Relaxed crystal structures

W3C2 (P63/mmc), relaxed in r2SCAN:
{"group": "P6_3/mmc", "cell": {"a": 2.89, "c": 16.191}, "sites": [["W", "2c", "1/3", "2/3", 0.25], ["W", "4f", "1/3", "2/3", 0.075], ["C", "4e", 0, 0, 0.1611]]}

W3C2 (P63/mcm), relaxed in r2SCAN:
{"group": "P6_3/mcm", "cell": {"a": 5.092, "c": 10.4}, "sites": [["W", "12k", 0.3395, 0, 0.1141], ["C", "6g", 0.6702, 0, 0.25], ["C", "2b", 0, 0, 0]]}

W3C2 (Amm2), relaxed in r2SCAN:
{"group": "Amm2", "cell": {"a": 126.475, "b": 2.964, "c": 4.94}, "sites": [["W", "2a", 0, 0, 0], ["W", "4c", 0.0224, 0, 0], ["W", "4c", 0.0449, 0, 0], ["W", "4c", 0.0673, 0, 0.0001], ["W", "4c", 0.0897, 0, 0.0001], ["W", "4c", 0.1122, 0, 0.0002], ["W", "4c", 0.1346, 0, 0.0003], ["W", "4c", 0.157, 0, 0.0003], ["W", "4c", 0.1794, 0, 0.0004], ["W", "4c", 0.2019, 0, 0.0004], ["W", "4c", 0.2243, 0, 0.0005], ["W", "4c", 0.2467, 0, 0.0005], ["W", "4c", 0.2691, 0, 0.0005], ["W", "4c", 0.2916, 0, 0.0005], ["W", "4c", 0.314, 0, 0.0003], ["W", "4c", 0.3364, 0, 0.0001], ["W", "4c", 0.3588, 0, 0.0016], ["W", "4c", 0.3768, 0, 0.4889], ["W", "4c", 0.3943, 0, -0.0167], ["W", "4c", 0.412, 0, 0.4805], ["W", "4c", 0.4296, 0, -0.0208], ["W", "4c", 0.4472, 0, 0.4787], ["W", "4c", 0.4648, 0, -0.0214], ["W", "4c", 0.4824, 0, 0.4785], ["W", "2b", 0.5, 0, -0.0215], ["C", "4c", 0.0112, 0, 0.3357], ["C", "4c", 0.0336, 0, 0.3357], ["C", "4c", 0.0561, 0, 0.3358], ["C", "4c", 0.0785, 0, 0.3358], ["C", "4c", 0.1009, 0, 0.3359], ["C", "4c", 0.1234, 0, 0.3359], ["C", "4c", 0.1458, 0, 0.336], ["C", "4c", 0.1682, 0, 0.3361], ["C", "4c", 0.1907, 0, 0.3362], ["C", "4c", 0.2131, 0, 0.3362], ["C", "4c", 0.2355, 0, 0.3362], ["C", "4c", 0.258, 0, 0.3362], ["C", "4c", 0.2804, 0, 0.3362], ["C", "4c", 0.3028, 0, 0.3361], ["C", "4c", 0.3253, 0, 0.3358], ["C", "4c", 0.3478, 0, 0.336]]}

W3C2 (Pm), relaxed in r2SCAN:
{"group": "Pm", "cell": {"a": 2.88, "b": 31.796, "c": 10.139, "beta": 89.33}, "sites": [["W", "1a", 0, 0, 0], ["W", "1a", 0.4999, 0, 0.25], ["W", "1a", -0.0003, 0, 0.5], ["W", "1a", 0.4997, 0, 0.7499], ["W", "2c", 0.0002, 0.0892, 0], ["W", "2c", 0.5001, 0.0893, 0.2501], ["W", "2c", -0.0005, 0.0893, 0.5], ["W", "2c", 0.4995, 0.0892, 0.7499], ["W", "2c", 0.0013, 0.1783, 0.0001], ["W", "2c", 0.501, 0.1786, 0.2503], ["W", "2c", -0.0015, 0.1787, 0.4999], ["W", "2c", 0.4984, 0.1784, 0.7498], ["W", "2c", 0.0071, 0.2674, 0.0004], ["W", "2c", 0.5042, 0.2682, 0.2503], ["W", "2c", -0.0071, 0.2683, 0.4998], ["W", "2c", 0.4944, 0.2675, 0.7498], ["W", "2c", 0.0309, 0.3559, -0.0013], ["W", "2c", 0.5253, 0.3577, 0.2476], ["W", "2c", -0.0337, 0.358, 0.501], ["W", "2c", 0.4602, 0.356, 0.7526], ["W", "2c", -0.0274, 0.4313, 0.1335], ["W", "2c", 0.2603, 0.43, 0.3799], ["W", "2c", 0.5537, 0.4306, 0.6277], ["W", "2c", 0.7393, 0.43, 0.8838], ["W", "1b", 0.6197, 0.5, 0.2572], ["W", "1b", -0.0986, 0.5, 0.5043], ["W", "1b", 0.1549, 0.5, 0.7547], ["W", "1b", 0.3595, 0.5, 0.0068], ["C", "2c", 0.0013, 0.0447, 0.1663], ["C", "2c", 0.501, 0.0447, 0.4162], ["C", "2c", 0.0009, 0.0447, 0.6661], ["C", "2c", 0.5013, 0.0447, 0.9162], ["C", "2c", 0.0018, 0.1341, 0.1664], ["C", "2c", 0.5004, 0.1342, 0.4163], ["C", "2c", 0.0001, 0.1341, 0.666], ["C", "2c", 0.5015, 0.134, 0.9162], ["C", "2c", 0.0043, 0.2235, 0.167], ["C", "2c", 0.4986, 0.2239, 0.4165], ["C", "2c", -0.0027, 0.2235, 0.6659], ["C", "2c", 0.503, 0.2232, 0.9162], ["C", "2c", 0.017, 0.3132, 0.1663], ["C", "2c", 0.4879, 0.314, 0.4157], ["C", "2c", -0.0231, 0.3132, 0.6661], ["C", "2c", 0.5177, 0.312, 0.9168]]}

W3C2 (Pnma), relaxed in r2SCAN:
{"group": "Pnma", "cell": {"a": 14.592, "b": 3.004, "c": 5.273}, "sites": [["W", "4c", 0.2507, 0.25, 0.2597], ["W", "4c", 0.092, 0.25, 0.5733], ["W", "4c", 0.0876, 0.75, 0.1196], ["C", "4c", -0.0077, 0.25, 0.248], ["C", "4c", 0.1692, 0.25, 0.9292]]}

W3C2 (Pnma), relaxed in r2SCAN:
{"group": "Pnma", "cell": {"a": 6.117, "b": 2.936, "c": 12.64}, "sites": [["W", "4c", 0.0401, 0.25, 0.4032], ["W", "4c", 0.1797, 0.25, 0.7681], ["W", "4c", 0.8591, 0.25, 0.9327], ["C", "4c", 0.0913, 0.25, 0.2011], ["C", "4c", 0.2127, 0.25, 0.9418]]}

W3C2 (Amm2), relaxed in r2SCAN:
{"group": "Amm2", "cell": {"a": 31.649, "b": 2.965, "c": 4.941}, "sites": [["W", "2a", 0, 0, 0], ["W", "4c", 0.0896, 0, 0], ["W", "4c", 0.1792, 0, 0], ["W", "4c", 0.2688, 0, -0.0001], ["W", "4c", 0.3583, 0, 0.0011], ["W", "4c", 0.4301, 0, 0.4903], ["W", "2b", 0.5, 0, -0.0126], ["C", "4c", 0.0449, 0, 0.3357], ["C", "4c", 0.1346, 0, 0.3356], ["C", "4c", 0.2244, 0, 0.3354], ["C", "4c", 0.3142, 0, 0.3358]]}

W6C5 (P63/mcm), relaxed in r2SCAN:
{"group": "P6_3/mcm", "cell": {"a": 5.067, "c": 21.75}, "sites": [["W", "12k", 0.3398, 0, 0.0547], ["W", "12k", 0.3334, 0, 0.1848], ["C", "12k", 0.6689, 0, 0.12], ["C", "6g", 0.6676, 0, 0.25], ["C", "2b", 0, 0, 0]]}

W3C2 (Amm2), relaxed in r2SCAN:
{"group": "Amm2", "cell": {"a": 63.273, "b": 2.963, "c": 4.942}, "sites": [["W", "2a", 0, 0, 0], ["W", "2b", 0.5, 0, 0.0226], ["W", "4c", 0.0352, 0, 0.5009], ["W", "4c", 0.0704, 0, 1.0035], ["W", "4c", 0.1054, 0, 0.5093], ["W", "4c", 0.1414, 0, 0.0231], ["W", "4c", 0.1861, 0, 0.0218], ["W", "4c", 0.231, 0, 0.0221], ["W", "4c", 0.2758, 0, 0.0223], ["W", "4c", 0.3207, 0, 0.0224], ["W", "4c", 0.3655, 0, 0.0225], ["W", "4c", 0.4103, 0, 0.0225], ["W", "4c", 0.4552, 0, 0.0226], ["C", "4c", 0.1635, 0, 0.3576], ["C", "4c", 0.2084, 0, 0.3574], ["C", "4c", 0.2533, 0, 0.3577], ["C", "4c", 0.2982, 0, 0.3579], ["C", "4c", 0.343, 0, 0.3581], ["C", "4c", 0.3879, 0, 0.3582], ["C", "4c", 0.4327, 0, 0.3582], ["C", "4c", 0.4776, 0, 0.3582]]}
